Relaxed structures: Pm-3n Nb3Te(110) on Im-3m W(110)

1 cell of Nb3Te(110) on 6 of W(110), with [001] along [1-1-1]; the film is strained by +4.1% and +4.1% in the plane and −2.6% along its normal. The learned potential PET-MAD placed the film on the substrate, for up to three pairs of terminations. DFT then relaxed up to 6 Å on each side of the interface, with the rest of the substrate held and the rest of the film rigid, and the same atoms of each slab alone.

The interface (24 Nb, 8 Te and 36 W atoms), relaxed in r2SCAN+rVV10:
68
Lattice="-5.4713 0 0 0 -7.7376 0 0 0 40.32" pbc="T T F"
W -4.559 -6.445 6.996
W -1.823 -6.445 6.996
W -5.47 -3.866 6.996
W -2.735 -3.866 6.996
W -3.647 -1.287 6.996
W -0.911 -1.287 6.996
W -5.47 -7.736 9.147
W -2.734 -7.736 9.147
W -3.646 -5.157 9.147
W -0.911 -5.157 9.147
W -4.558 -2.578 9.147
W -1.823 -2.578 9.147
W -4.559 -6.448 11.375
W -1.824 -6.448 11.375
W -2.736 -3.869 11.375
W 0 -3.869 11.375
W -3.647 -1.29 11.375
W -0.912 -1.29 11.375
W -2.733 -7.736 13.617
W -0.002 -7.732 13.6
W -3.646 -5.164 13.6
W -0.914 -5.16 13.617
W -4.56 -2.579 13.615
W -1.824 -2.579 13.602
W -2.73 -3.874 15.835
W -0.005 -3.891 15.826
W -3.643 -1.268 15.826
W -0.918 -1.285 15.835
W -4.56 -6.448 15.855
W -1.824 -6.448 15.869
W -0.021 -7.671 18.044
W -3.628 -5.225 18.044
W -4.56 -2.579 17.98
W -1.824 -2.579 18.003
W -0.889 -5.119 18.196
W -2.759 -0.04 18.196
Nb -3.191 -3.694 20.037
Nb -0.458 -1.465 20.038
Nb -4.56 -6.448 20.562
Nb -1.825 -6.448 20.553
Nb -0.454 -3.582 21.563
Nb -3.196 -1.576 21.563
Te -3.219 -4.591 22.615
Te -0.431 -0.566 22.615
Nb -3.184 -7.435 23.378
Nb -0.466 -5.46 23.378
Nb -1.825 -2.579 24.346
Nb -4.561 -2.579 24.359
Nb -0.457 -7.4 25.262
Nb -3.193 -5.496 25.261
Te -0.457 -4.513 26.144
Te -3.193 -0.645 26.144
Nb -3.193 -3.532 27.026
Nb -0.457 -1.626 27.027
Nb -4.56 -6.448 27.951
Nb -1.824 -6.448 27.954
Nb -0.458 -3.523 28.905
Nb -3.192 -1.634 28.906
Te -3.194 -4.506 29.74
Te -0.455 -0.649 29.743
Nb -3.191 -7.319 30.66
Nb -0.458 -5.57 30.664
Nb -4.557 -2.577 31.507
Nb -1.823 -2.579 31.508
Nb -0.461 -7.504 32.425
Nb -3.189 -5.381 32.424
Te -0.455 -4.528 33.334
Te -3.196 -0.626 33.33

The strained slab of Pm-3n Nb3Te(110) alone (24 Nb and 8 Te atoms), relaxed in r2SCAN+rVV10:
32
Lattice="-5.4713 0 0 0 -7.7376 0 0 0 26.88" pbc="T T F"
Nb -3.219 -3.821 6.75
Nb -0.49 -1.336 6.75
Nb -4.563 -6.447 7.639
Nb -1.828 -6.449 7.639
Nb -0.46 -3.431 8.215
Nb -3.195 -1.727 8.215
Te -3.196 -4.506 9.386
Te -0.459 -0.652 9.386
Nb -3.196 -7.435 10.133
Nb -0.461 -5.46 10.133
Nb -4.565 -2.578 11.111
Nb -1.829 -2.58 11.111
Nb -0.46 -7.4 12.035
Nb -3.196 -5.496 12.035
Te -0.46 -4.513 12.918
Te -3.196 -0.645 12.917
Nb -3.196 -3.532 13.799
Nb -0.46 -1.626 13.8
Nb -4.563 -6.448 14.725
Nb -1.827 -6.448 14.728
Nb -0.461 -3.523 15.679
Nb -3.195 -1.634 15.679
Te -3.197 -4.506 16.514
Te -0.458 -0.649 16.516
Nb -3.193 -7.319 17.433
Nb -0.461 -5.57 17.438
Nb -4.56 -2.577 18.28
Nb -1.826 -2.579 18.281
Nb -0.464 -7.504 19.199
Nb -3.192 -5.381 19.198
Te -0.458 -4.528 20.108
Te -3.199 -0.626 20.104
